Relaxed surfaces of DyScRhAg (F-43m)

Miller indices refer to the conventional cell with roughly a = 6.8 Å. A slab's termination, or an adsorbate's site, needn't be the most stable one. Unless it was free, the lattice is the bulk crystal's, which may come from another functional.

A (110) slab (7 Ag, 7 Dy, 7 Rh and 7 Sc atoms), relaxed in PBEsol:
28
Lattice="4.7779 0 0 0 6.757 0 0 0 29.6737" pbc="T T F"
Dy 0 0.123 7.484
Ag 2.389 5.02 7.713
Sc 0 3.401 7.774
Rh 2.389 1.781 8.018
Rh 0 5.169 9.785
Sc 2.389 0.02 9.968
Ag 0 1.642 10.007
Dy 2.389 3.423 10.145
Dy 0 6.695 12.37
Rh 2.389 1.649 12.479
Sc 0 3.301 12.5
Ag 2.389 5.064 12.533
Ag 0 1.568 14.837
Dy 2.389 3.317 14.837
Rh 0 5.038 14.837
Sc 2.389 6.735 14.837
Ag 2.389 5.064 17.141
Rh 2.389 1.649 17.194
Sc 0 3.301 17.174
Dy 0 6.695 17.303
Dy 2.389 3.423 19.528
Sc 2.389 0.02 19.706
Ag 0 1.642 19.667
Rh 0 5.169 19.889
Rh 2.389 1.781 21.655
Sc 0 3.401 21.9
Ag 2.389 5.02 21.961
Dy 0 0.123 22.19

A (111) slab (4 Ag, 4 Dy, 4 Rh and 4 Sc atoms), relaxed in PBEsol with the first 6 atoms held:
16
Lattice="4.7779 0 0 -2.389 4.1378 0 0 0 29.9693" pbc="T T F"
Sc 2.389 1.379 12.546
Rh 0 0 13.522
Dy 0 2.759 14.497
Ag 2.389 1.379 15.472
Sc 0 0 16.448
Rh 0 2.759 17.423
Ag 0 0 7.827
Sc 0 2.759 8.678
Rh 2.389 1.379 9.733
Dy 0 0 10.617
Ag 0 2.759 11.546
Dy 2.389 1.379 18.392
Ag 0 0 19.456
Sc 0 2.759 20.389
Rh 2.389 1.379 21.164
Dy 0 0 22.315

A (331) slab (7 Ag, 7 Dy, 7 Rh and 7 Sc atoms), relaxed in PBEsol with the first 10 atoms held:
28
Lattice="4.7779 0 0 2.389 10.4132 0 0 0 25.8036" pbc="T T F"
Sc 2.389 0.548 11.158
Rh 2.389 9.317 11.545
Dy 4.778 7.673 11.933
Ag 2.389 6.029 12.32
Sc 4.778 4.385 12.708
Rh 2.389 2.74 13.096
Dy 4.778 1.096 13.483
Ag 4.778 9.865 13.871
Sc 2.389 8.221 14.258
Rh 4.778 6.577 14.646
Ag 2.386 4.864 7.833
Sc 4.776 3.402 8.259
Dy 4.778 0.082 8.663
Rh 2.389 1.78 8.813
Ag 4.778 8.763 9.283
Sc 2.389 7.108 9.633
Rh 4.778 5.487 10.113
Dy 2.388 3.858 10.488
Ag 4.778 2.099 10.748
Dy 2.389 4.923 14.995
Ag 4.778 3.251 15.441
Sc 2.389 1.629 15.742
Rh 4.777 0.025 16.005
Dy 4.778 8.87 16.696
Ag 2.389 7.053 16.916
Sc 4.778 5.328 17.31
Rh 2.39 3.632 17.373
Dy 4.778 1.991 18.027

A (311) slab (14 Ag, 14 Dy, 14 Rh and 14 Sc atoms), relaxed in PBEsol with the first 22 atoms held:
56
Lattice="8.2756 0 0 2.7585 9.149 0 0 0 29.6012" pbc="T T F"
Sc 6.896 0.416 12.254
Sc 8.276 4.99 12.254
Ag 4.138 1.248 12.763
Ag 5.517 5.822 12.763
Dy 1.379 2.079 13.273
Dy 2.759 6.654 13.273
Rh 6.896 2.911 13.782
Rh 8.276 7.486 13.782
Sc 4.138 3.743 14.291
Sc 5.517 8.317 14.291
Ag 0 0 14.801
Ag 1.379 4.575 14.801
Dy 5.517 0.832 15.31
Dy 6.896 5.406 15.31
Rh 2.759 1.663 15.819
Rh 4.138 6.238 15.819
Sc 8.276 2.495 16.329
Sc 9.655 7.07 16.329
Ag 5.517 3.327 16.838
Ag 6.896 7.901 16.838
Dy 2.759 4.159 17.347
Dy 4.138 8.733 17.347
Rh 1.192 2.198 8.22
Ag 4.077 2.496 8.276
Sc 7.052 3.314 8.272
Ag 5.568 8.944 8.345
Sc 7.85 7.337 8.45
Dy 8.112 0.064 9.043
Dy 1.729 4.553 9.252
Rh 5.524 0.629 9.801
Rh 7.113 5.385 9.919
Sc 4.489 6.558 10.033
Sc 2.55 1.553 10.392
Ag 9.752 7.087 10.644
Ag 8.147 2.58 10.737
Dy 5.307 3.377 11.029
Dy 6.93 7.931 11.329
Rh 4.064 8.691 11.736
Rh 2.71 4.115 11.879
Rh 6.935 0.519 17.789
Rh 8.324 5.05 17.829
Sc 4.094 1.277 18.193
Sc 5.655 5.776 18.432
Ag 2.857 6.602 18.866
Ag 1.357 2.08 19.027
Dy 8.341 7.802 19.475
Dy 6.674 2.738 19.714
Rh 4.013 3.675 19.689
Rh 5.487 8.313 19.717
Sc 1.434 4.614 20.285
Sc 3.035 8.994 20.387
Ag 7.141 5.59 20.88
Dy 3.408 1.414 21.235
Dy 4.255 6.048 21.416
Rh 10.026 6.959 21.443
Ag 6.201 0.403 21.864
